Relaxed structures: amorphous SiO2/HfO2 with an oxide layer of 75% Na and 25% Al

Each slab has the added oxide between SiO2 below and HfO2 above. Learned potentials melted, quenched and relaxed it. DFT then relaxed only its middle, for up to 12 steps.

A slab (Al2Hf24Na6O102Si24), relaxed in r2SCAN:
158
Lattice="10.5 0 0 0 10.5 0 0 0 28" pbc="T T F"
O 2.688 8.373 5.189
O 5.634 8.903 5.229
O 8.114 7.74 5.287
O 8.917 5.226 5.522
O 0.233 7.231 5.511
O 9.83 2.774 5.734
O 7.098 3.295 5.938
O 2.514 5.866 5.859
Si 9.237 6.753 5.949
Si 4.132 8.754 5.891
O 1.936 1.716 6.01
Si 1.753 7.309 6.037
Si 7.04 8.724 6.033
O 4.581 2.198 6.199
Si 8.638 3.799 6.235
O 4.945 4.82 6.18
O 7.721 10.191 6.253
O 3.812 10.216 6.499
O 10.269 0.332 6.606
Si 0.407 1.832 6.561
Si 5.612 3.394 6.603
Si 3.354 1.25 6.711
Si 3.883 5.871 6.754
O 4.424 7.41 6.779
Si 8.854 0.055 7.365
O 9.16 6.843 7.572
O 6.888 8.104 7.555
O 1.863 7.658 7.656
O 8.757 3.938 7.862
O 0.353 2.418 8.099
O 8.46 1.379 8.215
O 5.71 3.415 8.207
O 3.043 1.366 8.279
O 3.432 5.638 8.309
Si 8.254 7.881 8.427
O 9.001 9.326 8.409
Si 9.342 2.672 8.693
Si 2.546 6.866 8.934
O 3.417 7.988 9.721
Si 5.495 3.24 9.844
Si 3.15 1.288 9.877
Na 2.541 4.292 9.918
O 1.528 6.238 9.967
O 8.208 7.459 9.989
O 4.578 1.914 10.197
O 9.771 3.012 10.236
O 1.897 2.194 10.448
O 6.943 2.863 10.518
O 4.751 4.45 10.531
O 7.751 10.05 10.531
O 3.05 10.367 10.596
O 10.314 0.615 10.903
Na 5.423 6.431 11.024
Si 0.381 2.127 11.06
Si 3.134 8.828 11.074
Si 7.975 8.55 11.195
Si 8.882 0.184 11.536
Na 0.05 6.755 11.591
O 6.717 8.014 11.954
O 4.377 8.367 11.957
Si 7.26 2.703 12.127
O 1.872 8.619 12.122
O 9.144 9.168 12.208
O 8.288 1.429 12.35
O 0.537 2.607 12.608
O 8.111 3.986 12.602
Na 4.271 4.23 12.83
O 5.938 10.378 12.8
Si 5.629 8.828 12.875
O 5.904 2.555 12.989
O 8.769 6.507 13.022
O 6.128 5.664 13.25
Si 7.73 5.373 13.418
O 1.042 0.223 13.538
O 3.007 2.162 13.488
Si 2.01 9.427 13.579
Si 1.455 1.804 13.744
Hf 4.749 1.093 13.825
O 3.484 9.963 13.845
O 3.663 6.26 13.877
O 5.77 8.201 14.335
Al 5.253 6.544 14.52
Na 9.92 3.957 14.72
Al 2.343 6.711 14.805
Na 8.221 8.14 14.8
O 1.581 8.348 14.766
O 7.823 4.964 14.989
O 0.96 2.182 15.226
O 1.248 5.434 15.173
O 5.36 0.989 15.628
O 5.438 6.239 16.259
O 7.973 0.159 16.614
O 2.936 6.977 16.563
O 8.224 3.178 16.76
O 2.992 3.416 16.847
O 5.72 3.5 16.808
O 8.152 6.869 16.754
Hf 6.709 1.692 16.899
Hf 7.102 5.097 16.85
O 2.483 10.444 16.889
Hf 1.623 1.864 17.133
Hf 1.764 5.129 17.065
Hf 1.623 8.542 17.11
O 10.251 8.979 17.47
O 0.509 3.722 17.575
O 0.656 6.679 17.788
O 10.439 1.348 18.102
Hf 4.495 6.835 18.11
O 5.12 8.739 18.086
Hf 8.986 10.366 18.227
O 5.29 1.469 18.349
Hf 4.396 3.479 18.321
Hf 9.245 7.105 18.284
Hf 9.303 3.163 18.387
Hf 4.044 10.357 18.356
O 5.631 5.26 18.595
O 8.431 5.103 18.667
O 3.046 5.24 18.712
O 7.94 1.642 18.84
O 2.804 1.718 18.832
O 2.638 8.674 18.803
O 8.1 8.669 18.902
O 4.016 3.415 20.461
O 9.268 3.407 20.463
O 4.023 6.907 20.461
O 9.271 6.91 20.46
O 4.021 10.405 20.463
O 9.271 10.407 20.462
O 1.492 3.408 20.658
O 6.742 3.409 20.657
O 1.498 6.91 20.652
O 6.747 6.91 20.66
O 1.495 10.409 20.658
O 6.745 10.408 20.654
Hf 2.608 1.659 20.947
Hf 7.859 1.659 20.947
Hf 2.61 5.16 20.945
Hf 7.859 5.159 20.946
Hf 2.614 8.66 20.946
Hf 7.863 8.659 20.948
Hf 0.022 3.407 22.047
Hf 5.271 3.409 22.044
Hf 0.028 6.909 22.042
Hf 5.276 6.908 22.046
Hf 0.026 10.406 22.046
Hf 5.279 10.407 22.045
O 3.982 1.664 22.415
O 9.231 1.659 22.419
O 3.979 5.162 22.421
O 9.232 5.162 22.417
O 3.987 8.658 22.42
O 9.237 8.66 22.42
O 1.171 1.657 22.474
O 6.422 1.657 22.47
O 1.172 5.159 22.468
O 6.421 5.157 22.471
O 1.178 8.657 22.469
O 6.428 8.66 22.472

A slab (Al2Hf24Na6O102Si24), relaxed in r2SCAN:
158
Lattice="10.5 0 0 0 10.5 0 0 0 28" pbc="T T F"
O 8.064 9.692 5.082
O 6.904 7.275 5.323
O 8.141 2.042 5.523
O 1.685 6.778 5.593
O 9.667 7.594 5.597
O 1.143 9.414 5.587
O 4.306 6.373 5.719
Si 8.178 8.204 5.787
O 1.596 1.596 5.9
O 2.412 4.269 5.961
Si 8.206 0.493 6.077
Si 0.683 7.931 6.121
Si 2.838 5.842 6.246
O 10.346 3.455 6.275
Si 5.647 7.048 6.375
Si 0.858 0.258 6.468
Si 1.409 3.101 6.534
O 9.749 0.4 6.591
Si 8.802 3.103 6.6
O 8.108 4.556 6.774
O 5.395 8.51 7.104
O 6.993 0.261 7.171
O 7.948 8.412 7.407
O 6.148 6.028 7.523
O 2.857 6.079 7.84
O 0.767 7.976 7.751
Si 6.639 9.309 7.84
O 8.52 2.298 7.996
O 1.36 10.481 7.991
O 1.627 2.932 8.121
Si 7.375 5.182 8.092
Si 0.899 9.18 8.842
O 6.852 3.969 9.026
O 8.394 5.961 9.094
Si 7.561 2.556 9.293
Si 2.653 2.918 9.415
O 3.645 4.225 9.4
Si 3.019 5.729 9.353
O 6.306 9.264 9.394
O 6.287 1.576 9.454
O 9.865 9.331 9.476
O 3.667 1.665 9.639
O 1.541 5.644 9.985
O 3.935 6.888 9.986
O 1.816 8.942 10.17
Si 5.052 1.653 10.501
O 6.43 6.662 10.557
O 8.344 2.526 10.7
O 1.723 3.096 10.726
Si 7.971 6.187 10.654
Si 9.34 8.942 10.951
Si 6.323 9.487 10.979
O 10.03 4.424 11.086
Si 1.097 4.551 11.103
Si 4.976 6.896 11.201
O 8.985 7.358 11.209
O 5.315 0.231 11.307
O 7.909 9.684 11.327
O 5.13 2.697 11.696
O 7.799 4.993 11.722
Si 8.776 3.673 11.823
O 5.328 8.413 11.796
Si 1.718 9.093 11.845
O 0.011 9.368 12.006
O 4.383 5.91 12.313
O 2.65 10.282 12.414
O 1.592 5.186 12.487
O 2.046 7.804 12.732
Na 8.624 0.848 13.052
Si 3.08 5.232 13.143
O 8.96 3.038 13.225
Si 4.813 2.949 13.33
O 3.355 3.664 13.299
Na 10.261 7.344 13.419
Hf 4.563 10.116 13.393
O 6.503 10.002 13.718
O 4.491 1.486 14.049
O 5.884 3.894 13.962
O 3.053 6.023 14.503
Na 5.835 6.087 14.462
Al 2.436 7.691 14.721
O 3.906 8.813 14.706
Na 1.658 0.149 14.802
Na 7.514 3.012 15.026
O 0.862 8.433 15.042
O 8.502 8.585 15.213
Al 7.388 9.948 15.248
O 8.418 0.913 15.389
Na 3.878 4.936 16.415
O 2.598 2.888 16.512
O 2.868 7.359 16.533
O 6.047 10.076 16.512
O 5.615 6.966 16.577
Hf 9.952 8.467 16.58
O 5.457 3.021 16.662
O 0.412 6.538 16.705
O 0.497 10.411 16.713
O 3.234 10.354 16.749
O 10.287 3.242 16.821
Hf 4.024 1.678 17.046
Hf 4.384 8.598 16.973
Hf 9.527 1.287 17.063
Hf 9.598 5.163 17.242
O 7.651 4.648 17.308
O 8.582 7.002 17.607
O 8.655 9.869 17.666
O 7.911 1.777 18.171
Hf 1.543 3.244 18.216
Hf 6.711 6.621 18.166
Hf 1.854 6.865 18.245
Hf 6.516 3.284 18.271
O 2.555 5.001 18.284
Hf 1.78 10.254 18.347
Hf 6.911 10.399 18.354
O 0.466 8.509 18.607
O 3.089 8.584 18.638
O 5.437 1.421 18.733
O 2.794 1.594 18.656
O 5.834 8.534 18.677
O 0.268 1.452 18.781
O 5.585 5.032 18.828
O 0.067 4.921 18.857
O 1.465 3.258 20.428
O 6.72 3.255 20.437
O 6.72 6.748 20.433
O 1.469 6.754 20.428
O 1.465 10.251 20.428
O 6.714 10.257 20.435
O 4.19 3.254 20.622
O 9.441 3.258 20.633
O 4.193 6.754 20.63
O 9.441 6.758 20.625
O 4.189 10.257 20.63
O 9.434 10.254 20.62
Hf 0.05 1.504 20.908
Hf 5.305 1.506 20.919
Hf 0.055 5.008 20.914
Hf 5.307 5.003 20.916
Hf 0.054 8.508 20.91
Hf 5.303 8.505 20.916
Hf 2.717 3.253 22.012
Hf 7.968 3.255 22.023
Hf 2.717 6.753 22.016
Hf 7.97 6.754 22.018
Hf 2.714 10.254 22.015
Hf 7.968 10.253 22.017
O 1.418 1.504 22.381
O 3.859 1.509 22.441
O 6.671 1.508 22.396
O 9.113 1.5 22.436
O 1.419 5.009 22.391
O 3.861 5 22.435
O 6.671 5.004 22.394
O 9.115 5.009 22.441
O 1.421 8.506 22.385
O 3.862 8.503 22.441
O 6.674 8.504 22.387
O 9.116 8.507 22.438

A slab (Al2Hf24Na6O102Si24), relaxed in r2SCAN:
158
Lattice="10.5 0 0 0 10.5 0 0 0 28" pbc="T T F"
O 3.106 8.949 5.068
O 0.48 10.253 5.098
O 5.95 8.423 5.22
O 4.925 0.256 5.549
Si 4.584 9.181 5.746
O 8.492 9.428 5.656
O 8.967 1.576 5.798
Si 1.683 9.349 5.791
O 7.892 6.78 5.895
Si 9.61 0.079 5.976
Si 7.364 8.308 6.064
O 0.907 7.991 6.185
O 6.48 2.259 6.312
O 8.209 4.13 6.488
O 10.202 5.732 6.607
Si 8.014 2.541 6.72
Si 5.309 1.259 6.753
Si 8.597 5.654 6.838
O 3.987 2.076 7.122
O 2.145 10.183 7.103
Si 0.682 6.831 7.263
O 4.511 8.769 7.34
O 10.131 0.107 7.533
O 2.105 6.207 7.635
O 7.072 8.589 7.647
O 5.833 0.377 8.016
Si 1.116 0.447 8.097
O 1.533 2.036 8.082
O 8.243 2.182 8.292
Si 3.064 2.583 8.32
Si 5.747 9.278 8.286
O 3.358 4.165 8.387
O 8.265 6.064 8.388
O 0.012 7.313 8.668
Si 2.675 5.5 8.955
Si 9.073 6.95 9.446
O 1.236 10.208 9.542
O 3.526 1.83 9.706
O 3.906 6.355 9.676
Si 8.805 2.489 9.79
O 10.307 3.094 9.77
O 1.415 5.216 9.918
O 8.335 8.329 9.888
O 5.81 9.238 9.877
O 7.828 3.515 10.555
O 8.799 1.111 10.661
Si 0.722 4.013 10.8
O 5.95 5.163 10.784
O 8.691 6.063 10.768
Si 7.018 8.609 10.782
Si 4.887 6.369 11.007
Si 1.334 9.895 11.132
Si 2.986 1.936 11.235
Si 7.545 4.959 11.209
O 2.054 3.221 11.329
O 6.067 7.492 11.465
O 2.237 8.609 11.579
O 2.114 0.666 11.748
O 10.321 9.757 11.739
Si 8.936 0.107 11.919
O 7.569 9.641 11.914
O 10.368 4.456 12.009
O 4.26 1.955 12.215
O 3.804 6.556 12.205
Na 5.141 10.213 12.553
O 7.555 5.024 12.814
Si 2.977 7.834 12.856
O 8.925 0.819 13.367
Na 0.39 5.897 13.451
Na 9.793 3.133 13.564
O 5.279 3.828 13.716
Si 4.723 2.305 13.76
O 4.005 8.686 13.794
O 5.91 1.252 14.02
O 1.882 7.411 13.964
Si 6.772 4.408 14.105
O 7.692 3.189 14.594
O 3.49 2.099 14.778
Hf 7.731 1.201 14.948
Na 6.132 7.954 14.981
O 0.194 4.467 15.14
O 6.46 5.625 15.108
Na 2.41 4.275 15.655
Hf 2.978 7.958 15.71
O 6.995 10.034 15.747
O 3.741 6.145 15.795
Na 9.813 6.527 16.231
Al 5.163 5.301 16.297
O 2.206 9.89 16.322
Hf 3.088 1.141 16.549
O 8.928 1.731 16.566
Hf 10.152 3.596 16.782
O 1.498 2.25 16.864
O 5.19 3.667 16.871
O 1.473 7.481 16.943
O 4.695 8.614 16.913
O 8.49 4.535 16.972
O 4.908 1.064 17.371
Hf 6.221 10.005 17.582
O 5.779 6.193 17.663
O 8.216 6.974 17.729
O 1.315 4.558 17.778
Al 7.412 5.422 17.95
O 8.309 9.872 18.012
Hf 1.459 9.526 18.304
O 2.516 0.746 18.646
Hf 8.82 1.303 18.614
Hf 5.39 2.882 18.683
Hf 1.376 6.386 18.725
O 10.087 2.838 18.795
Hf 4.658 7.442 18.797
Hf 1.648 2.674 18.934
O 0.072 8.204 18.933
O 6.781 1.168 18.967
O 2.944 8.504 19.02
O 3.526 3.188 19.102
Hf 8.595 8.21 19.091
O 6.366 8.588 19.106
O 6.723 4.402 19.227
O 10.409 0.252 19.251
O 3.32 5.916 19.251
O 10.191 5.673 19.385
O 1.5 1.654 20.862
O 5.001 1.654 20.866
O 8.501 1.655 20.866
O 1.502 6.906 20.872
O 5.001 6.902 20.869
O 8.505 6.906 20.868
O 1.505 4.379 21.061
O 5.003 4.375 21.063
O 8.504 4.379 21.066
O 1.504 9.627 21.064
O 5.005 9.625 21.06
O 8.503 9.627 21.062
Hf 3.255 0.24 21.346
Hf 6.755 0.242 21.349
Hf 10.253 0.242 21.347
Hf 3.254 5.492 21.351
Hf 6.754 5.491 21.351
Hf 10.254 5.494 21.353
Hf 1.504 2.904 22.448
Hf 5.003 2.903 22.452
Hf 8.504 2.903 22.452
Hf 1.503 8.156 22.456
Hf 5.003 8.154 22.453
Hf 8.503 8.155 22.453
O 3.253 1.608 22.817
O 6.754 1.608 22.823
O 10.253 1.609 22.819
O 3.255 6.859 22.825
O 6.754 6.859 22.822
O 10.252 6.86 22.827
O 3.253 4.05 22.876
O 6.752 4.049 22.878
O 10.256 4.049 22.876
O 3.255 9.301 22.877
O 6.752 9.3 22.877
O 10.253 9.302 22.876

A slab (Al2Hf24Na6O102Si24), relaxed in r2SCAN:
158
Lattice="10.5 0 0 0 10.5 0 0 0 28" pbc="T T F"
O 5.563 3.87 5.193
O 8.309 4.967 5.207
O 2.836 3.386 5.427
O 0.028 6.51 5.466
O 0.514 9.245 5.582
O 0.252 3.848 5.69
O 1.137 1.319 5.885
Si 7.028 4.199 5.895
Si 9.777 5.136 5.929
O 6.629 0.207 6.087
O 9.182 0.542 6.106
O 7.637 2.713 6.103
Si 4.324 3.213 6.069
O 4.456 1.588 6.198
Si 1.472 2.885 6.163
O 4.326 9.26 6.246
Si 0.607 7.782 6.297
Si 0.201 0.11 6.418
Si 5.103 0.162 6.639
Si 7.81 1.194 6.603
O 2.194 7.564 6.615
O 6.644 5.121 7.19
Si 3.623 8.075 7.185
O 4.559 6.758 7.399
O 4.365 4.037 7.491
O 9.522 5.233 7.516
O 10.154 7.907 7.62
O 1.792 2.909 7.755
Si 5.218 5.362 7.958
O 0.399 10.289 8.039
O 5.194 0.178 8.247
O 7.838 1.337 8.204
O 3.38 8.829 8.611
Na 4.675 2.39 8.925
Si 10.381 8.952 8.852
Si 9.476 4.647 9.048
Si 1.66 3.845 9.086
O 1.741 5.489 9.06
O 8.175 3.732 9.344
Si 4.134 10.011 9.424
O 0.12 3.56 9.454
O 5.31 5.286 9.515
Si 7.834 2.153 9.627
O 0.983 8.042 9.681
O 3.289 0.794 9.949
O 9.777 5.967 9.943
O 2.818 3.292 10.05
O 9.373 9.351 9.981
Si 0.846 6.483 10.087
O 6.363 2.272 10.315
O 8.706 1.251 10.636
O 7.036 9.585 10.575
O 4.611 9.275 10.773
Si 8.474 10.188 11.028
Si 3.003 2.002 11.064
Si 5.306 5.668 11.095
O 6.065 7.092 11.194
Si 5.982 8.7 11.413
O 3.804 5.709 11.591
O 1.298 6.266 11.596
O 6.097 4.457 11.81
O 1.688 1.812 11.903
O 4.369 2.321 11.86
Si 5.945 2.792 11.871
Si 2.482 5.67 12.548
O 8.651 9.892 12.594
O 10.053 3.164 12.945
O 2.1 4.166 12.96
O 6.198 8.984 12.98
O 6.833 2.335 13.057
Si 1.072 2.846 13.112
Na 8.272 4.307 13.157
O 2.795 6.697 13.74
Si 7.671 9.228 13.795
O 8.2 7.777 14.226
O 1.359 2.004 14.448
Na 9.285 1.508 14.581
Na 4.74 8.865 14.712
Na 5.849 1.635 14.961
O 0.323 8.595 15.018
O 7.381 10.262 14.96
O 3.89 0.466 15.208
O 0.095 6.098 15.316
Hf 1.729 7.328 15.31
Al 2.729 1.769 15.488
Al 9.389 7.599 15.53
O 3.198 3.405 15.976
O 2.76 8.517 16.555
O 8.902 8.8 16.807
O 8.893 1.067 16.889
O 8.97 3.829 16.931
O 5.617 8.916 16.881
Na 0.317 10.132 16.901
O 2.2 0.942 16.995
O 5.763 3.641 16.976
O 2.116 5.994 16.974
O 5.598 6.131 17.032
O 8.825 6.376 16.953
O 5.695 0.931 17.102
Hf 3.984 4.73 17.243
Hf 0.087 5.092 17.153
Hf 7.396 10.141 17.218
Hf 3.981 10.198 17.221
Hf 7.302 4.888 17.521
O 0.685 3.387 18.028
Hf 9.157 2.227 18.434
Hf 2.265 7.539 18.532
Hf 5.607 7.582 18.51
O 0.5 8.464 18.469
Hf 2.079 2.105 18.614
Hf 5.677 2.272 18.578
Hf 9.118 7.671 18.586
O 3.796 3.394 18.686
O 3.869 8.726 18.804
O 7.34 8.733 18.785
O 7.401 3.434 18.9
O 0.125 5.998 18.927
O 3.895 0.875 18.978
O 7.417 0.908 18.98
O 0.323 1.045 19.048
O 3.853 6.129 18.967
O 7.33 6.191 19.052
O 2.095 2.049 20.66
O 5.6 2.046 20.659
O 9.099 2.05 20.66
O 2.104 7.299 20.673
O 5.603 7.298 20.673
O 9.106 7.303 20.679
O 2.099 4.772 20.864
O 5.602 4.771 20.861
O 9.102 4.775 20.868
O 2.104 10.019 20.857
O 5.602 10.017 20.857
O 9.103 10.022 20.865
Hf 0.354 0.637 21.141
Hf 3.853 0.635 21.139
Hf 7.351 0.635 21.143
Hf 0.352 5.89 21.161
Hf 3.852 5.887 21.153
Hf 7.352 5.889 21.158
Hf 2.099 3.297 22.248
Hf 5.6 3.297 22.246
Hf 9.099 3.297 22.249
Hf 2.105 8.552 22.255
Hf 5.603 8.551 22.256
Hf 9.105 8.554 22.261
O 0.347 2.002 22.616
O 3.85 2.004 22.611
O 7.349 2.002 22.616
O 0.36 7.256 22.636
O 3.855 7.255 22.628
O 7.353 7.256 22.633
O 0.35 4.444 22.682
O 3.85 4.445 22.677
O 7.349 4.444 22.68
O 0.357 9.7 22.675
O 3.853 9.7 22.676
O 7.351 9.699 22.677

A slab (Al2Hf24Na6O102Si24), relaxed in r2SCAN:
158
Lattice="10.5 0 0 0 10.5 0 0 0 28" pbc="T T F"
O 8.124 0.929 5.145
O 9.106 3.44 5.345
O 7.974 6.078 5.289
O 0.269 1.223 5.417
O 7.489 8.835 5.362
O 5.513 0.102 5.458
Si 9.298 1.867 5.783
Si 7.098 10.354 5.806
O 2.879 0.58 5.957
O 4.642 2.486 6.05
Si 7.268 7.373 6.042
Si 8.251 4.642 6.067
O 5.643 7.14 6.082
O 1.047 9.253 6.221
Si 1.318 0.357 6.337
Si 4.408 0.924 6.341
O 6.774 4.021 6.267
O 4.247 4.987 6.304
O 2.831 7.26 6.401
Si 5.257 3.793 6.736
Si 4.265 6.544 6.724
Si 1.547 7.996 7.128
O 7.22 0.104 7.418
O 9.171 1.807 7.403
O 0.276 7.023 7.41
O 9.016 5.047 7.456
O 8.074 7.434 7.476
O 4.71 0.629 7.931
O 1.049 0.831 7.874
Si 9.333 6.546 8.03
O 5.75 8.758 8.235
O 5.366 3.629 8.348
O 4.401 6.579 8.346
O 2.059 8.61 8.535
Si 6.03 10.327 8.472
Si 10.263 1.562 8.555
O 0.204 3.104 8.837
Si 4.064 8.153 8.816
O 2.837 3.448 8.908
Si 4.34 3.411 9.627
O 9.407 6.469 9.617
Na 7.416 4.478 9.737
Si 1.447 3.514 9.754
O 6.463 0.043 10.007
O 10.134 0.794 9.974
O 7.719 2.403 10.122
O 1.137 5.013 10.284
O 3.941 8.572 10.346
O 4.321 1.984 10.42
O 4.85 4.517 10.69
Si 10.353 5.855 10.809
O 1.521 2.395 10.939
Si 7.199 1.213 10.955
O 1.804 10.208 10.974
Si 0.794 0.954 11.118
Na 6.072 8.754 11.405
O 9.304 4.872 11.539
Si 3.034 9.327 11.514
O 0.4 7.117 11.617
O 5.902 6.718 11.839
O 8.265 0.358 11.902
Si 4.495 1.47 11.968
Si 5.422 5.249 12.101
O 4.136 10.357 12.098
O 6.108 1.491 12.178
O 6.845 4.401 12.505
O 0.176 0.963 12.619
O 2.572 8.207 12.568
Si 8.435 4.353 12.814
O 8.789 2.783 13.042
Si 1.215 7.396 13.026
Si 9.105 1.187 13.056
O 3.751 2.251 13.109
O 4.361 4.985 13.277
Na 8.727 8.994 13.723
O 1.295 6.018 13.873
O 0.262 8.226 14.008
O 8.836 5.225 14.108
Al 3.818 3.607 14.247
Na 6.739 1.937 14.375
O 8.799 0.635 14.494
Na 0.755 1.663 14.874
Na 6.604 5.631 14.94
Hf 10.213 6.377 15.14
O 2.305 3.421 15.173
O 5.342 3.429 15.223
O 8.725 7.691 15.506
O 10.245 5.023 16.789
O 6.53 6.889 16.842
O 0.47 7.456 16.855
O 3.739 9.923 17.048
O 0.293 10.028 17.028
O 3.72 2.223 17.08
O 0.134 2.549 17.058
O 7.42 4.193 17.142
O 3.729 4.761 17.113
O 3.676 7.468 17.053
Hf 9.107 8.716 17.13
O 7.22 9.663 17.089
Hf 2.078 3.401 17.155
Hf 5.357 3.495 17.189
Al 9.136 3.588 17.546
Hf 5.422 8.472 17.48
Hf 2.045 8.703 17.465
O 5.753 1.836 18.315
O 8.713 1.951 18.343
Hf 3.753 0.803 18.503
Hf 0.146 0.955 18.481
Hf 7.173 5.902 18.465
Hf 0.199 6.091 18.532
O 8.88 7.206 18.461
Hf 7.263 0.567 18.605
Hf 3.682 6.094 18.59
O 1.943 1.889 18.68
O 1.831 4.713 18.869
O 1.934 7.258 18.889
O 5.478 4.683 18.977
O 9.092 4.666 19.03
O 5.434 7.231 19.022
O 2.021 9.934 19.028
O 5.455 9.907 19.039
O 9.048 9.957 19.001
O 0.22 0.583 20.667
O 3.719 0.59 20.664
O 7.219 0.59 20.666
O 0.223 5.833 20.671
O 3.72 5.841 20.668
O 7.219 5.842 20.671
O 0.222 3.307 20.861
O 3.72 3.315 20.864
O 7.223 3.316 20.859
O 0.22 8.557 20.852
O 3.721 8.564 20.866
O 7.219 8.564 20.864
Hf 5.472 4.433 21.149
Hf 1.969 9.677 21.145
Hf 8.971 9.679 21.146
Hf 1.97 4.428 21.154
Hf 8.974 4.431 21.152
Hf 5.47 9.681 21.151
Hf 3.719 1.842 22.25
Hf 7.22 1.846 22.248
Hf 0.22 1.839 22.252
Hf 0.22 7.094 22.25
Hf 3.72 7.092 22.255
Hf 7.22 7.096 22.255
O 1.969 0.547 22.617
O 8.969 0.549 22.619
O 5.467 0.552 22.62
O 1.973 5.8 22.625
O 5.468 5.802 22.623
O 8.97 5.802 22.624
O 1.968 2.989 22.682
O 5.473 2.993 22.674
O 8.97 2.992 22.679
O 1.965 8.242 22.676
O 5.471 8.244 22.683
O 8.974 8.244 22.675

A slab (Al2Hf24Na6O102Si24), relaxed in r2SCAN:
158
Lattice="10.5 0 0 0 10.5 0 0 0 28" pbc="T T F"
O 7.371 4.934 5.229
O 4.651 5.591 5.201
O 2.756 3.813 5.437
O 6.246 7.569 5.416
O 1.428 1.684 5.476
O 9.384 2.866 5.471
O 9.777 0.232 5.741
Si 6.162 5.963 5.718
O 4.251 1.66 5.903
Si 10.389 1.69 6.045
Si 3.29 5.213 6.02
O 2.093 6.323 6.032
O 6.211 10.37 6.042
Si 2.782 2.344 6.125
O 6.855 2.518 6.081
Si 8.045 3.649 6.058
O 8.3 8.687 6.189
O 0.492 8.458 6.379
Si 6.706 8.83 6.362
Si 5.757 1.38 6.516
Si 9.676 9.382 6.625
Si 1.117 7.121 7.071
O 6.214 5.723 7.324
O 8.59 4.231 7.497
O 3.717 4.89 7.55
O 10.267 6.33 7.557
O 10.495 1.789 7.676
O 2.528 2.356 7.744
O 6.161 8.542 7.859
O 5.701 1.542 8.129
O 9.468 9.701 8.195
Si 9.78 4.975 8.323
O 2.06 7.514 8.342
O 0.676 4.146 8.361
Si 5.046 5.304 8.355
Si 1.121 2.605 8.518
O 1.506 9.96 8.861
Si 0.059 0.135 9.228
O 5.277 3.971 9.238
Si 5.349 8.205 9.211
O 3.952 9.062 9.23
O 4.886 6.615 9.307
Si 6.017 2.511 9.381
Si 2.378 8.702 9.39
O 7.593 2.799 9.508
O 0.886 1.662 9.787
O 9.237 4.935 9.848
O 6.265 8.597 10.449
O 5.419 1.702 10.621
Si 8.115 3.932 10.599
O 9.968 10.363 10.693
Na 2.952 0.716 10.779
O 2.088 8.623 10.979
O 7.027 4.753 11.325
Na 4.967 5.158 11.556
O 8.953 2.984 11.667
Si 6.101 8.791 12.07
Si 5.355 1.316 12.221
Si 10.455 0.123 12.259
O 1.366 6.581 12.32
O 5.276 10.195 12.263
O 1.305 0.978 12.456
Na 9.953 5.059 12.453
O 5.173 7.525 12.524
Si 1.577 8.194 12.513
O 3.955 1.98 12.608
O 1.841 3.958 12.659
O 0.12 9.018 12.746
O 7.515 8.829 12.786
O 6.744 1.828 12.922
Si 8.36 2.174 12.971
O 9.203 0.779 13.058
Al 2.323 2.303 13.25
Si 2.01 5.413 13.361
O 3.593 5.761 13.498
O 2.505 8.59 13.729
O 8.735 6.146 13.948
Si 4.89 6.672 13.91
O 8.615 3.113 14.246
O 6.069 5.664 14.225
Hf 8.698 8.007 14.207
O 1.062 5.585 14.626
O 2.195 2.383 14.936
Hf 7.587 4.66 15.088
O 4.744 7.697 15.129
O 4.048 0.362 15.156
Na 0.333 3.417 15.618
Hf 3.255 9.135 15.617
Na 6.175 1.316 15.679
O 7.463 8.16 15.72
O 10.08 8.276 15.671
Al 2.993 1.444 16.186
O 6.307 3.605 16.161
Hf 0.779 6.613 16.416
O 8.707 5.124 16.609
O 1.957 10.353 16.615
O 2.372 7.595 16.731
Hf 5.892 7.554 16.944
O 8.443 0.148 16.951
O 1.329 4.873 17.157
O 4.442 1.845 17.309
O 4.845 9.205 17.275
O 5.129 5.821 17.379
Hf 8.945 8.726 17.391
O 1.964 2.091 17.575
Hf 5.393 3.789 17.938
O 10.08 7.088 18.004
O 7.508 7.456 18.177
Hf 1.302 0.384 18.487
O 6.595 2.015 18.537
Hf 5.086 0.366 18.589
Hf 1.413 3.642 18.627
Hf 8.596 5.683 18.573
Hf 8.381 1.101 18.688
O 10.296 1.887 18.715
Na 3.234 6.494 18.654
O 10.102 9.755 18.875
O 3.35 4.159 19.03
O 6.91 4.583 19.023
O 6.873 10.005 19.086
O 3.184 10.222 19.112
O 10.13 4.524 19.156
O 1.502 0.617 20.721
O 4.997 0.615 20.715
O 8.506 0.619 20.713
O 1.503 5.865 20.717
O 5 5.866 20.717
O 8.503 5.869 20.715
O 1.501 3.344 20.911
O 4.998 3.345 20.906
O 8.499 3.347 20.907
O 1.503 8.592 20.909
O 4.999 8.594 20.913
O 8.502 8.598 20.909
Hf 3.249 4.464 21.202
Hf 6.749 4.464 21.2
Hf 10.249 4.463 21.2
Hf 3.25 9.713 21.206
Hf 6.75 9.712 21.2
Hf 10.254 9.714 21.202
Hf 1.5 1.879 22.302
Hf 4.998 1.878 22.296
Hf 8.5 1.877 22.295
Hf 1.5 7.128 22.3
Hf 5 7.127 22.301
Hf 8.501 7.13 22.297
O 3.251 0.59 22.675
O 6.751 0.588 22.666
O 10.25 0.589 22.672
O 3.25 3.031 22.728
O 6.747 3.028 22.722
O 10.248 3.03 22.726
O 3.25 5.839 22.672
O 6.752 5.839 22.669
O 10.251 5.84 22.669
O 3.249 8.28 22.733
O 6.751 8.28 22.726
O 10.251 8.282 22.727
